Relaxed structures: R32 Ni3S2(10-11) on Fm-3m Co2FeAl(100)

1 cell of Ni3S2(10-11) on 1 of Co2FeAl(100), with [01-1-1] along [011]; the film is strained by −0.3% and −1.2% in the plane and +0.9% along its normal. The learned potential PET-MAD placed the film on the substrate, for up to three pairs of terminations. DFT then relaxed up to 6 Å on each side of the interface, with the rest of the substrate held and the rest of the film rigid, and the same atoms of each slab alone.

The interface (5 Al, 10 Co, 5 Fe, 9 Ni and 6 S atoms), relaxed in r2SCAN+rVV10:
35
Lattice="3.9907 0 0 0 3.9907 0 0 0 38.4" pbc="T T F"
Co 1.995 0 6.887
Co 0 1.995 6.887
Fe 0 0 8.297
Al 1.995 1.995 8.297
Co 1.995 0 9.708
Co 0 1.995 9.708
Al 0 0 11.119
Fe 1.995 1.995 11.119
Co 1.995 0 12.53
Co 0 1.995 12.53
Fe 0 0 13.941
Al 1.995 1.995 13.941
Co 3.99 1.996 15.353
Co 1.995 3.988 15.363
Al 3.99 0 16.764
Fe 1.994 1.991 16.762
Co 3.984 1.991 18.188
Co 1.996 3.99 18.247
Fe 0.006 3.954 19.56
Al 1.983 2.017 19.652
Ni 1.993 3.985 21.164
S 3.956 0.946 21.6
Ni 0.003 2.932 22.411
Ni 1.06 0.939 23.502
S 2.022 2.939 23.474
S 0.082 0.877 25.535
Ni 2.083 3.879 25.494
Ni 0.067 2.856 26.525
S 2.083 2.864 27.519
Ni 1.089 0.88 27.559
Ni 2.149 3.804 29.506
S 0.135 0.843 29.569
Ni 0.115 2.845 30.605
Ni 1.263 0.906 31.487
S 2.105 2.896 31.606

The strained slab of R32 Ni3S2(10-11) alone (9 Ni and 6 S atoms), relaxed in r2SCAN+rVV10:
15
Lattice="3.9907 0 0 0 3.9907 0 0 0 24" pbc="T T F"
S 0.11 0.863 6.904
Ni 2.104 0.007 7.038
Ni 0.054 2.856 7.921
Ni 1.015 0.905 9.016
S 2.047 2.876 8.951
S 0.069 0.834 11.013
Ni 2.074 3.832 10.966
Ni 0.059 2.812 12.004
Ni 1.082 0.836 13.037
S 2.076 2.821 12.997
S 0.128 0.8 15.047
Ni 2.141 3.76 14.985
Ni 0.107 2.801 16.083
Ni 1.256 0.863 16.965
S 2.098 2.853 17.084

The interface (5 Al, 10 Co, 5 Fe, 9 Ni and 6 S atoms), relaxed in r2SCAN+rVV10:
35
Lattice="3.9907 0 0 0 3.9907 0 0 0 38.4" pbc="T T F"
Al 0 0 6.905
Fe 1.995 1.995 6.905
Co 1.995 0 8.316
Co 0 1.995 8.316
Fe 0 0 9.727
Al 1.995 1.995 9.727
Co 1.995 0 11.138
Co 0 1.995 11.138
Al 0 0 12.549
Fe 1.995 1.995 12.549
Co 1.995 0 13.96
Co 0 1.995 13.96
Al 1.996 1.993 15.374
Fe 3.989 3.983 15.374
Co 0.001 1.979 16.801
Co 1.989 3.982 16.801
Fe 1.999 1.988 18.229
Al 3.976 3.949 18.179
Co 0.016 1.893 19.616
Co 1.957 0.077 19.661
Ni 2.071 2.148 21.167
S 0.088 3.189 21.315
Ni 0.043 1.137 22.213
S 2.071 1.167 23.281
Ni 1.078 3.155 23.307
Ni 2.109 2.104 25.3
S 0.107 3.091 25.327
Ni 0.088 1.077 26.329
S 2.105 1.085 27.323
Ni 1.111 3.092 27.363
Ni 2.171 2.025 29.31
S 0.157 3.055 29.372
Ni 0.136 1.066 30.409
Ni 1.285 3.118 31.291
S 2.127 1.117 31.41
